Relaxed structures from a DFT study of these cases:
- bis(cyclopentadienyl)ruthenium adsorbed on a full inhibitor layer of ethanol (bound by EtOH → C2H5O* + ½ H2; 6.7 per nm²) on bare TiN(100)
- the reaction RuCp2 → C10H9Ru* + H* (by C-H scission, on the surface's metal atoms; RuCp2 = bis(cyclopentadienyl)ruthenium) at a full inhibitor layer of ethanol (bound by EtOH → C2H5O* + ½ H2; 6.7 per nm²) on bare TiN(100)
- the reaction RuCp2 → C10H9Ru* + H* (by C-H scission, with the H going to the surface's N; RuCp2 = bis(cyclopentadienyl)ruthenium) at a full inhibitor layer of ethanol (bound by EtOH → C2H5O* + ½ H2; 6.7 per nm²) on bare TiN(100)
- the reaction [C2H5O]* + RuCp2 → C5H5* + [C2H5O]Ru(C5H5) (RuCp2 = bis(cyclopentadienyl)ruthenium) at a full inhibitor layer of ethanol (bound by EtOH → C2H5O* + ½ H2; 6.7 per nm²) on bare TiN(100)
- bis(cyclopentadienyl)ruthenium adsorbed on a full inhibitor layer of ethanol (bound by EtOH → C2H5O* + ½ H2; 6.7 per nm²), less one molecule per cell, on bare TiN(100)
- the reaction RuCp2 → C10H9Ru* + H* (by C-H scission, with the H going to the surface's N; RuCp2 = bis(cyclopentadienyl)ruthenium) at a full inhibitor layer of ethanol (bound by EtOH → C2H5O* + ½ H2; 6.7 per nm²), less one molecule per cell, on bare TiN(100)
- the reaction [C2H5O]* + RuCp2 → C5H5* + [C2H5O]Ru(C5H5) (RuCp2 = bis(cyclopentadienyl)ruthenium) at a full inhibitor layer of ethanol (bound by EtOH → C2H5O* + ½ H2; 6.7 per nm²), less one molecule per cell, on bare TiN(100)

They can include metastable forms and reference structures, such as a clean host or a free molecule. Learned potentials proposed many of the starting structures, and made any amorphous part.

A slab (C32H65N80O11RuTi80), relaxed in r2SCAN+rVV10 with the first 80 atoms held:
269
Lattice="13.3585 0 0 0 13.3585 0 0 0 27.5" pbc="T T F"
N 0 0 6
N 6.679 0 6
Ti 4.676 0.668 6
Ti 11.355 0.668 6
N 2.672 1.336 6
N 9.351 1.336 6
Ti 0.668 2.004 6
Ti 7.347 2.004 6
N 5.343 2.672 6
N 12.023 2.672 6
Ti 3.34 3.34 6
Ti 10.019 3.34 6
N 1.336 4.008 6
N 8.015 4.008 6
Ti 6.011 4.676 6
Ti 12.691 4.676 6
N 4.008 5.343 6
N 10.687 5.343 6
Ti 2.004 6.011 6
Ti 8.683 6.011 6
N 0 6.679 6
N 6.679 6.679 6
Ti 4.676 7.347 6
Ti 11.355 7.347 6
N 2.672 8.015 6
N 9.351 8.015 6
Ti 0.668 8.683 6
Ti 7.347 8.683 6
N 5.343 9.351 6
N 12.023 9.351 6
Ti 3.34 10.019 6
Ti 10.019 10.019 6
N 1.336 10.687 6
N 8.015 10.687 6
Ti 6.011 11.355 6
Ti 12.691 11.355 6
N 4.008 12.023 6
N 10.687 12.023 6
Ti 2.004 12.691 6
Ti 8.683 12.691 6
Ti 0 0 8.112
Ti 6.679 0 8.112
N 4.676 0.668 8.112
N 11.355 0.668 8.112
Ti 2.672 1.336 8.112
Ti 9.351 1.336 8.112
N 0.668 2.004 8.112
N 7.347 2.004 8.112
Ti 5.343 2.672 8.112
Ti 12.023 2.672 8.112
N 3.34 3.34 8.112
N 10.019 3.34 8.112
Ti 1.336 4.008 8.112
Ti 8.015 4.008 8.112
N 6.011 4.676 8.112
N 12.691 4.676 8.112
Ti 4.008 5.343 8.112
Ti 10.687 5.343 8.112
N 2.004 6.011 8.112
N 8.683 6.011 8.112
Ti 0 6.679 8.112
Ti 6.679 6.679 8.112
N 4.676 7.347 8.112
N 11.355 7.347 8.112
Ti 2.672 8.015 8.112
Ti 9.351 8.015 8.112
N 0.668 8.683 8.112
N 7.347 8.683 8.112
Ti 5.343 9.351 8.112
Ti 12.023 9.351 8.112
N 3.34 10.019 8.112
N 10.019 10.019 8.112
Ti 1.336 10.687 8.112
Ti 8.015 10.687 8.112
N 6.011 11.355 8.112
N 12.691 11.355 8.112
Ti 4.008 12.023 8.112
Ti 10.687 12.023 8.112
N 2.004 12.691 8.112
N 8.683 12.691 8.112
Ti 4.668 0.641 10.201
Ti 11.345 0.689 10.24
N 2.676 1.34 10.248
Ti 0.673 2.005 10.207
Ti 7.365 2.004 10.241
N 5.349 2.672 10.237
Ti 3.342 3.332 10.209
Ti 10.023 3.365 10.229
N 1.332 4.021 10.227
Ti 6.025 4.707 10.215
Ti 12.643 4.656 10.209
Ti 2.041 6.037 10.206
Ti 8.682 5.97 10.233
N 0 6.673 10.226
Ti 4.664 7.318 10.212
Ti 11.341 7.359 10.227
N 9.347 8.01 10.245
Ti 0.668 8.687 10.211
Ti 7.351 8.668 10.219
N 5.34 9.345 10.235
Ti 3.331 10.005 10.214
Ti 10.026 10.046 10.243
N 1.33 10.7 10.227
Ti 12.655 11.337 10.222
Ti 6.013 11.383 10.215
Ti 2.039 12.714 10.204
Ti 8.676 12.657 10.214
N 0.002 13.353 10.235
N 6.683 0.004 10.267
N 9.352 1.335 10.262
N 12.023 2.675 10.26
N 8.015 4 10.265
N 4.012 5.334 10.259
N 10.681 5.353 10.273
N 6.683 6.68 10.263
N 2.672 8.019 10.251
N 12.02 9.35 10.261
N 8.011 10.677 10.273
N 4.005 12.012 10.259
N 10.681 12.038 10.286
Ti 0.005 0.037 12.21
Ti 5.334 2.689 12.205
Ti 1.355 3.992 12.2
Ti 13.354 6.694 12.189
Ti 9.372 8.021 12.238
Ti 5.307 9.336 12.204
Ti 1.327 10.678 12.204
N 4.662 0.679 12.302
N 11.39 0.713 12.302
Ti 9.406 1.411 12.258
N 0.686 2.006 12.272
N 7.338 2.009 12.304
N 3.33 3.33 12.289
N 6.011 4.657 12.291
N 12.706 4.705 12.271
N 1.986 6.009 12.308
N 8.681 6.006 12.327
N 4.662 7.352 12.304
N 11.364 7.362 12.32
N 0.677 8.677 12.288
N 7.329 8.66 12.294
N 3.321 9.997 12.303
N 10.036 10.015 12.337
N 5.991 11.331 12.281
N 1.988 12.688 12.311
N 10.042 3.344 12.359
N 12.701 11.375 12.355
N 8.658 12.701 12.393
Ti 6.58 0.018 12.521
Ti 2.684 1.333 12.54
Ti 3.991 5.354 12.505
Ti 7.935 10.582 12.532
Ti 3.967 12.01 12.523
Ti 10.769 11.985 12.461
Ti 12.071 2.703 12.568
Ti 7.992 3.991 12.621
Ti 10.687 5.359 12.595
Ti 6.688 6.665 12.552
Ti 2.661 8.009 12.568
Ti 12.044 9.343 12.552
H 8.734 12.575 13.416
O 6.588 0.075 14.33
O 12.489 2.9 14.349
O 4.015 5.136 14.326
O 7.94 10.552 14.32
O 3.999 11.809 14.348
O 2.608 1.261 14.366
O 7.966 3.883 14.412
O 10.824 5.54 14.399
O 6.622 6.743 14.367
O 2.576 7.884 14.394
O 12.3 9.4 14.37
H 4.507 3.157 14.545
H 0.25 4.594 14.504
H 4.544 9.839 14.526
H 1.165 3.065 14.607
H 10.047 8.859 14.624
C 10.598 12.747 14.614
H 8.727 0.669 14.792
H 8.506 7.918 14.82
H 0.304 10.878 14.783
C 0.224 3.567 14.906
H 0.917 9.239 14.905
H 1.797 12.828 14.926
C 9.774 0.508 15.043
H 2.055 6.01 15.016
H 4.895 0.939 15.078
C 4.63 4.126 15.069
H 5.702 4.338 15.134
H 11.521 7.321 15.128
C 0.039 9.857 15.114
C 4.606 10.792 15.091
H 0.793 0.906 15.221
H 6.385 1.91 15.193
H 0.784 7.247 15.155
H 4.86 7.413 15.15
H 6.203 8.573 15.168
C 9.167 8.682 15.246
H 5.67 11.029 15.225
C 1.819 0.517 15.259
C 5.97 0.897 15.292
C 1.862 7.055 15.279
C 5.938 7.516 15.32
H 12.679 12.292 15.294
C 11.821 12.942 15.344
H 12.546 5.925 15.425
C 11.502 6.259 15.395
C 8.456 9.994 15.49
H 9.526 4.188 15.655
C 8.443 4.316 15.658
H 8.241 5.389 15.737
C 10.501 1.363 15.937
H 9.157 10.72 15.911
C 11.78 0.78 16.123
H 9.544 8.293 16.193
H 7.631 9.86 16.206
H 2.843 10.364 16.232
H 2.934 3.761 16.334
H 10.157 2.287 16.372
C 0.169 3.65 16.424
C 3.998 3.977 16.438
C 3.9 10.566 16.411
C 13.07 9.866 16.591
H 3.373 0.172 16.697
C 6.225 0.367 16.685
C 2.362 0.577 16.671
H 12.569 1.169 16.743
H 12.503 3.829 16.743
C 6.299 7.104 16.735
C 2.26 7.305 16.72
H 8.019 2.497 16.758
C 7.83 3.57 16.827
H 0.791 4.475 16.779
C 10.913 6.083 16.786
H 9.875 6.408 16.83
H 12.177 10.467 16.76
H 5.775 12.739 16.807
H 7.298 0.276 16.856
H 0.524 2.736 16.898
H 6.754 3.724 16.897
H 6.075 6.049 16.898
H 3.324 7.108 16.855
H 7.361 7.263 16.935
H 12.89 8.847 16.944
H 4.33 9.705 16.928
Ru 10.313 12.833 16.948
H 2.394 1.602 17.043
H 4.458 3.149 16.983
H 4.112 4.889 17.026
H 2.057 8.333 17.015
H 10.95 5.045 17.117
H 3.982 11.438 17.062
H 0.536 10.292 17.17
H 1.733 13.34 17.34
H 5.8 1.037 17.437
H 1.701 6.64 17.384
H 11.493 6.683 17.493
H 5.726 7.692 17.457
H 8.282 3.935 17.754
H 10.054 10.027 17.9
H 7.812 11.53 17.874
C 9.971 11.053 18.223
C 8.785 11.845 18.216
C 9.107 13.13 18.743
C 11.032 11.849 18.751
H 8.423 0.596 18.873
H 12.053 11.534 18.896
C 10.495 13.134 19.075
H 11.045 0.604 19.496

A slab (C32H65N80O11RuTi80), relaxed in r2SCAN+rVV10 with the first 80 atoms held:
269
Lattice="13.3585 0 0 0 13.3585 0 0 0 27.5" pbc="T T F"
N 0 0 6
N 6.679 0 6
Ti 4.676 0.668 6
Ti 11.355 0.668 6
N 2.672 1.336 6
N 9.351 1.336 6
Ti 0.668 2.004 6
Ti 7.347 2.004 6
N 5.343 2.672 6
N 12.023 2.672 6
Ti 3.34 3.34 6
Ti 10.019 3.34 6
N 1.336 4.008 6
N 8.015 4.008 6
Ti 6.011 4.676 6
Ti 12.691 4.676 6
N 4.008 5.343 6
N 10.687 5.343 6
Ti 2.004 6.011 6
Ti 8.683 6.011 6
N 0 6.679 6
N 6.679 6.679 6
Ti 4.676 7.347 6
Ti 11.355 7.347 6
N 2.672 8.015 6
N 9.351 8.015 6
Ti 0.668 8.683 6
Ti 7.347 8.683 6
N 5.343 9.351 6
N 12.023 9.351 6
Ti 3.34 10.019 6
Ti 10.019 10.019 6
N 1.336 10.687 6
N 8.015 10.687 6
Ti 6.011 11.355 6
Ti 12.691 11.355 6
N 4.008 12.023 6
N 10.687 12.023 6
Ti 2.004 12.691 6
Ti 8.683 12.691 6
Ti 0 0 8.112
Ti 6.679 0 8.112
N 4.676 0.668 8.112
N 11.355 0.668 8.112
Ti 2.672 1.336 8.112
Ti 9.351 1.336 8.112
N 0.668 2.004 8.112
N 7.347 2.004 8.112
Ti 5.343 2.672 8.112
Ti 12.023 2.672 8.112
N 3.34 3.34 8.112
N 10.019 3.34 8.112
Ti 1.336 4.008 8.112
Ti 8.015 4.008 8.112
N 6.011 4.676 8.112
N 12.691 4.676 8.112
Ti 4.008 5.343 8.112
Ti 10.687 5.343 8.112
N 2.004 6.011 8.112
N 8.683 6.011 8.112
Ti 0 6.679 8.112
Ti 6.679 6.679 8.112
N 4.676 7.347 8.112
N 11.355 7.347 8.112
Ti 2.672 8.015 8.112
Ti 9.351 8.015 8.112
N 0.668 8.683 8.112
N 7.347 8.683 8.112
Ti 5.343 9.351 8.112
Ti 12.023 9.351 8.112
N 3.34 10.019 8.112
N 10.019 10.019 8.112
Ti 1.336 10.687 8.112
Ti 8.015 10.687 8.112
N 6.011 11.355 8.112
N 12.691 11.355 8.112
Ti 4.008 12.023 8.112
Ti 10.687 12.023 8.112
N 2.004 12.691 8.112
N 8.683 12.691 8.112
Ti 4.668 0.642 10.201
Ti 11.344 0.687 10.241
N 2.676 1.34 10.248
Ti 0.673 2.005 10.207
Ti 7.364 2.004 10.241
N 5.35 2.672 10.237
Ti 3.343 3.333 10.209
Ti 10.023 3.365 10.228
N 1.333 4.021 10.226
Ti 6.025 4.708 10.215
Ti 12.644 4.656 10.208
Ti 2.041 6.037 10.207
Ti 8.681 5.969 10.231
N 0.001 6.673 10.226
Ti 4.665 7.317 10.212
Ti 11.343 7.358 10.225
N 9.347 8.01 10.245
Ti 0.668 8.687 10.211
Ti 7.348 8.669 10.217
N 5.34 9.345 10.235
Ti 3.332 10.006 10.215
Ti 10.026 10.047 10.242
N 1.33 10.7 10.227
Ti 12.655 11.337 10.223
Ti 6.013 11.383 10.216
Ti 2.039 12.714 10.204
Ti 8.676 12.657 10.214
N 0.002 13.353 10.235
N 6.683 0.005 10.267
N 9.352 1.335 10.262
N 12.023 2.675 10.261
N 8.015 3.999 10.266
N 4.013 5.334 10.259
N 10.681 5.353 10.272
N 6.683 6.68 10.262
N 2.672 8.019 10.251
N 12.02 9.35 10.262
N 8.01 10.678 10.273
N 4.005 12.012 10.259
N 10.681 12.037 10.288
Ti 0.005 0.037 12.211
Ti 5.334 2.689 12.205
Ti 1.356 3.992 12.199
Ti 13.355 6.694 12.188
Ti 9.372 8.02 12.231
Ti 5.307 9.336 12.204
Ti 1.327 10.677 12.203
N 4.662 0.679 12.302
N 11.39 0.712 12.303
Ti 9.406 1.411 12.258
N 0.686 2.006 12.273
N 7.338 2.008 12.304
N 3.331 3.331 12.289
N 6.012 4.658 12.291
N 12.706 4.705 12.269
N 1.987 6.009 12.308
N 8.681 6.006 12.326
N 4.664 7.352 12.305
N 11.363 7.362 12.321
N 0.678 8.676 12.287
N 7.33 8.661 12.294
N 3.321 9.997 12.302
N 10.034 10.012 12.341
N 5.988 11.332 12.28
N 1.987 12.689 12.311
N 10.042 3.344 12.358
N 12.7 11.374 12.356
N 8.658 12.7 12.393
Ti 6.578 0.018 12.523
Ti 2.683 1.336 12.541
Ti 3.993 5.356 12.505
Ti 7.936 10.581 12.537
Ti 3.965 12.011 12.522
Ti 10.769 11.983 12.464
Ti 12.071 2.703 12.565
Ti 7.992 3.99 12.621
Ti 10.688 5.358 12.595
Ti 6.693 6.667 12.556
Ti 2.661 8.009 12.568
Ti 12.043 9.34 12.553
H 8.732 12.579 13.415
O 6.588 0.071 14.332
O 12.485 2.908 14.347
O 4.017 5.138 14.327
O 7.923 10.567 14.32
O 3.99 11.814 14.347
O 2.607 1.271 14.367
O 7.964 3.88 14.412
O 10.823 5.541 14.398
O 6.636 6.748 14.371
O 2.577 7.885 14.394
O 12.308 9.4 14.369
H 4.516 3.16 14.541
H 0.21 4.623 14.508
H 4.547 9.847 14.529
H 1.158 3.112 14.607
C 10.595 12.745 14.621
H 8.72 0.663 14.797
H 10.1 9.039 14.823
H 0.297 10.888 14.79
C 0.206 3.595 14.906
H 8.614 8.004 14.875
H 0.925 9.252 14.905
H 1.778 12.845 14.925
C 9.769 0.508 15.045
H 2.05 6.012 15.014
H 4.897 0.934 15.086
C 4.632 4.128 15.069
H 5.703 4.343 15.139
H 11.469 7.35 15.105
H 4.865 7.405 15.145
C 0.041 9.862 15.116
C 4.599 10.801 15.093
H 0.789 0.933 15.222
H 6.386 1.906 15.198
H 0.784 7.253 15.158
H 6.196 8.576 15.159
H 5.66 11.046 15.232
C 1.81 0.533 15.259
C 5.973 0.892 15.297
C 1.862 7.057 15.279
C 5.941 7.519 15.317
H 12.681 12.303 15.297
C 11.821 12.951 15.343
H 12.523 5.983 15.437
C 11.472 6.292 15.39
C 9.185 8.802 15.367
C 8.366 10.061 15.54
H 9.519 4.202 15.657
C 8.434 4.318 15.658
H 8.22 5.389 15.735
C 10.498 1.374 15.926
H 8.981 10.837 16.005
C 11.78 0.797 16.109
H 7.493 9.881 16.186
H 2.835 10.359 16.227
H 2.929 3.761 16.323
H 9.49 8.421 16.344
H 10.154 2.302 16.353
C 0.15 3.673 16.425
C 3.994 3.97 16.434
C 3.889 10.571 16.411
C 13.071 9.861 16.593
H 3.362 0.176 16.697
C 6.23 0.363 16.691
C 2.353 0.586 16.672
H 12.572 1.195 16.721
H 12.482 3.849 16.743
C 6.302 7.119 16.735
C 2.264 7.302 16.719
H 8.026 2.497 16.761
C 7.828 3.567 16.828
H 0.768 4.499 16.781
C 10.87 6.127 16.776
H 9.825 6.429 16.799
H 12.171 10.453 16.764
H 5.79 12.73 16.81
H 7.304 0.284 16.867
H 0.508 2.76 16.897
H 6.75 3.712 16.897
H 6.071 6.067 16.91
H 3.328 7.1 16.851
H 7.364 7.274 16.932
H 12.901 8.839 16.94
H 4.325 9.715 16.931
H 2.39 1.609 17.048
H 4.448 3.135 16.973
H 4.11 4.877 17.03
H 2.067 8.332 17.017
Ru 10.326 12.857 16.959
H 10.93 5.097 17.128
H 3.96 11.445 17.061
H 0.532 10.292 17.175
H 1.721 13.35 17.339
H 5.794 1.028 17.441
H 1.704 6.639 17.384
H 11.425 6.756 17.478
H 5.734 7.718 17.452
H 8.277 3.938 17.754
H 10.066 10.064 17.94
H 7.832 11.579 17.95
C 9.995 11.093 18.256
C 8.815 11.892 18.266
C 11.072 11.888 18.755
C 9.154 13.18 18.773
H 8.477 0.652 18.906
H 12.094 11.568 18.882
C 10.55 13.179 19.077
H 11.113 0.651 19.477
